Relaxed surfaces of LuGaO3 (P63/mmc)

Miller indices refer to the conventional cell with roughly a = 3.4 Å, c = 11.7 Å. A slab's termination, or an adsorbate's site, needn't be the most stable one. Unless it was free, the lattice is the bulk crystal's, which may come from another functional.

A (10-10) slab (8 Ga, 8 Lu and 24 O atoms), relaxed in r2SCAN with the first 14 atoms held:
40
Lattice="3.4321 0 0 0 11.6744 0 0 0 26.1383" pbc="T T F"
Lu 0 0 11.583
O 0 2.919 11.583
Lu 0 5.837 11.583
O 0 8.756 11.583
O 1.716 1.016 12.574
Ga 1.716 2.919 12.574
O 1.716 4.822 12.574
O 0 6.853 13.565
Ga 0 8.756 13.565
O 0 10.659 13.565
Lu 1.716 0 14.555
O 1.716 2.919 14.555
Lu 1.716 5.837 14.555
O 1.716 8.756 14.555
O 0 6.961 7.573
O 0 10.55 7.573
Ga 0 8.756 7.889
Lu 1.716 5.935 8.621
Lu 1.716 11.577 8.621
O 1.716 2.919 8.778
O 1.716 8.756 8.78
O 0 0.909 9.549
O 0 4.928 9.549
Ga 0 2.919 9.562
O 1.716 6.849 10.598
O 1.716 10.662 10.598
Ga 1.716 8.756 10.687
O 0 1.012 15.54
Ga 0 2.919 15.451
O 0 4.825 15.54
O 1.716 6.746 16.59
Ga 1.716 8.756 16.577
O 1.716 10.765 16.59
O 0 2.919 17.358
O 0 8.756 17.36
Lu 0 0.098 17.517
Lu 0 5.74 17.517
Ga 1.716 2.919 18.249
O 1.716 1.124 18.565
O 1.716 4.713 18.565

A (21-30) slab (20 Ga, 20 Lu and 60 O atoms), relaxed in r2SCAN with the first 40 atoms held:
100
Lattice="9.0804 0 0 0 11.6744 0 0 0 26.0996" pbc="T T F"
O 0 6.853 10.99
Ga 0 8.756 10.99
O 0 10.659 10.99
Lu 1.946 0 11.365
O 1.946 2.919 11.365
Lu 1.946 5.837 11.365
O 1.946 8.756 11.365
O 3.892 1.016 11.739
Ga 3.892 2.919 11.739
O 3.892 4.822 11.739
O 5.837 6.853 12.114
Ga 5.837 8.756 12.114
O 5.837 10.659 12.114
Lu 7.783 0 12.488
O 7.783 2.919 12.488
Lu 7.783 5.837 12.488
O 7.783 8.756 12.488
O 0.649 1.016 12.863
Ga 0.649 2.919 12.863
O 0.649 4.822 12.863
O 2.594 6.853 13.237
Ga 2.594 8.756 13.237
O 2.594 10.659 13.237
Lu 4.54 0 13.612
O 4.54 2.919 13.612
Lu 4.54 5.837 13.612
O 4.54 8.756 13.612
O 6.486 1.016 13.986
Ga 6.486 2.919 13.986
O 6.486 4.822 13.986
O 8.432 6.853 14.36
Ga 8.432 8.756 14.36
O 8.432 10.659 14.36
Lu 1.297 0 14.735
O 1.297 2.919 14.735
Lu 1.297 5.837 14.735
O 1.297 8.756 14.735
O 3.243 1.016 15.109
Ga 3.243 2.919 15.109
O 3.243 4.822 15.109
O 0.704 6.929 7.543
O 0.704 10.583 7.543
Ga 0.889 8.756 7.85
Lu 2.563 0.015 8.106
O 2.412 2.919 8.117
Lu 2.563 5.822 8.106
O 2.716 8.756 8.105
O 4.45 1.108 8.307
O 4.45 4.729 8.307
Ga 4.209 2.919 8.589
O 6.484 6.975 8.723
O 6.484 10.536 8.723
Ga 6.516 8.756 9.012
Lu 8.429 6.036 9.1
Lu 8.429 11.475 9.1
O 8.45 2.919 9.188
O 8.513 8.756 9.188
O 1.251 0.901 9.464
Ga 1.176 2.919 9.496
O 1.251 4.936 9.464
O 3.255 6.794 9.844
O 3.255 10.718 9.844
Ga 3.262 8.756 9.886
Lu 5.222 0.094 10.137
Lu 5.222 5.744 10.137
O 5.202 2.919 10.295
O 5.125 8.756 10.331
O 7.174 0.965 10.548
O 7.174 4.872 10.548
Ga 7.214 2.919 10.573
Ga 5.11 8.756 15.527
O 5.149 6.803 15.552
O 5.149 10.709 15.552
O 7.198 2.919 15.769
O 7.121 8.756 15.805
Lu 7.102 5.931 15.962
Lu 7.102 11.581 15.962
Ga 9.061 2.919 16.214
O 9.069 0.957 16.256
O 9.069 4.88 16.256
O 1.992 6.739 16.636
Ga 2.067 8.756 16.603
O 1.992 10.773 16.636
O 3.81 2.919 16.911
O 3.874 8.756 16.912
Lu 3.894 0.199 16.999
Lu 3.894 5.638 16.999
Ga 5.808 2.919 17.087
O 5.84 1.138 17.377
O 5.84 4.699 17.377
Ga 8.115 8.756 17.511
O 7.874 6.945 17.792
O 7.874 10.566 17.792
O 0.527 2.919 17.994
Lu 0.68 5.853 17.994
O 0.831 8.756 17.982
Lu 0.68 11.659 17.994
Ga 2.354 2.919 18.25
O 2.539 1.092 18.556
O 2.539 4.745 18.556

A (20-21) slab (14 Ga, 14 Lu and 42 O atoms), relaxed in r2SCAN with the first 30 atoms held:
70
Lattice="3.4321 0 0 1.716 23.5373 0 0 0 26.7881" pbc="T T F"
O 1.716 0.132 11.316
O 3.432 7.935 11.311
Ga 1.716 2.019 11.557
O 1.716 17.753 11.562
Lu 3.432 10.83 11.68
O 1.716 3.907 11.797
Ga 1.716 19.641 11.802
O 3.432 13.726 12.048
O 1.716 21.529 12.043
Lu 3.432 16.621 12.417
O 1.716 11.713 12.791
O 3.432 19.516 12.785
O 3.432 5.797 13.036
Ga 1.716 13.6 13.031
Lu 3.432 22.411 13.154
Ga 3.432 7.685 13.277
O 1.716 15.488 13.271
O 1.716 1.769 13.522
O 3.432 9.573 13.517
Lu 1.716 4.664 13.891
O 1.716 7.56 14.259
O 1.716 23.294 14.265
Ga 3.432 1.644 14.505
O 3.432 17.378 14.511
Lu 1.716 10.455 14.628
O 3.432 3.532 14.745
Ga 3.432 19.266 14.751
O 1.716 13.35 14.997
O 3.432 21.154 14.991
Lu 1.716 16.245 15.365
O 3.432 10.121 7.875
Lu 1.716 10.936 8.621
O 3.432 18.196 8.673
O 3.432 21.829 9.034
Ga 3.432 19.957 9.094
O 1.716 14.444 9.247
Lu 1.716 16.837 9.463
O 3.432 12.099 9.872
Ga 3.432 13.972 10.002
O 1.716 20.046 9.97
O 1.716 6.144 10.095
Lu 1.716 22.639 10.178
O 3.432 15.967 10.399
Ga 1.716 7.942 10.488
O 1.716 9.806 10.536
O 3.432 2.257 10.747
Lu 3.432 4.947 10.913
O 1.716 19.173 15.708
O 3.432 11.296 15.805
Ga 3.432 13.182 15.857
O 1.716 5.315 16.134
Lu 1.716 22.069 16.084
Ga 1.716 7.284 16.246
O 3.432 15.101 16.189
O 3.432 1.493 16.391
O 1.716 9.255 16.43
Lu 3.432 4.072 16.83
O 3.432 7.426 17.093
Ga 1.716 1.278 17.239
O 3.432 22.997 17.18
Lu 3.432 9.872 17.531
Ga 1.716 18.69 17.586
O 1.716 16.804 17.68
O 1.716 3.005 17.816
O 3.432 13.098 17.794
O 3.432 19.252 18.019
Lu 3.432 15.411 18.31
Ga 1.716 12.713 18.642
O 1.716 10.921 18.669
O 1.716 14.439 19.296

A (10-11) slab (16 Ga, 16 Lu and 48 O atoms), relaxed in r2SCAN with the first 30 atoms held:
80
Lattice="6.8641 0 0 1.716 12.0468 0 0 0 26.7615" pbc="T T F"
O 3.432 0.006 11.711
O 6.864 0.006 11.711
Ga 3.432 7.996 11.701
Ga 6.864 7.996 11.701
Lu 1.716 4.923 11.941
Lu 5.148 4.923 11.941
Ga 3.432 1.851 12.181
Ga 6.864 1.851 12.181
O 3.432 9.84 12.17
O 6.864 9.84 12.17
O 3.432 3.695 12.65
O 6.864 3.695 12.65
O 1.716 7.752 12.661
O 5.148 7.752 12.661
Lu 1.716 10.58 13.381
Lu 5.148 10.58 13.381
O 3.432 1.362 14.101
O 6.864 1.362 14.101
O 1.716 5.419 14.111
O 5.148 5.419 14.111
Ga 1.716 7.263 14.581
Ga 5.148 7.263 14.581
O 3.432 11.32 14.591
O 6.864 11.32 14.591
Lu 3.432 4.19 14.821
Lu 6.864 4.19 14.821
Ga 1.716 1.117 15.061
Ga 5.148 1.117 15.061
O 1.716 9.107 15.05
O 5.148 9.107 15.05
Lu 6.895 0.565 7.889
O 1.826 6.989 8.225
O 5.047 6.987 8.311
O 6.897 2.659 8.389
O 3.432 3.203 8.656
O 5.149 0.804 8.874
O 1.686 10.541 8.905
O 1.718 0.751 8.982
Lu 3.432 5.496 9.001
Ga 1.746 8.666 8.95
Lu 6.886 5.979 9.149
Ga 5.116 8.622 9.061
Ga 5.139 2.682 9.312
O 5.248 10.391 9.282
Ga 1.75 2.661 9.354
O 1.562 4.583 9.735
O 5.323 4.568 9.728
O 6.931 8.289 9.809
O 3.367 8.662 9.913
Lu 3.489 11.171 10.381
Lu 6.816 11.423 10.448
O 3.439 6.158 11.105
O 5.143 2.142 11.245
O 1.723 2.241 11.284
O 6.858 6.171 11.291
O 5.154 2.943 15.47
O 3.426 6.873 15.477
O 6.869 6.971 15.516
O 1.709 2.956 15.656
Lu 6.912 9.737 16.313
Lu 3.376 9.99 16.381
O 1.781 0.451 16.848
O 5.081 0.825 16.952
O 3.586 4.53 17.027
O 6.69 4.545 17.034
Ga 6.873 6.432 17.45
Ga 3.398 6.452 17.407
O 1.616 10.77 17.479
Lu 5.126 3.134 17.612
Ga 6.896 0.492 17.7
Ga 3.402 0.448 17.811
Lu 1.716 3.618 17.761
O 3.431 8.363 17.78
O 6.863 8.31 17.888
O 5.178 10.62 17.857
O 1.716 5.91 18.105
O 5.115 6.454 18.373
O 3.322 2.124 18.536
O 6.965 2.127 18.45
Lu 5.117 8.549 18.873
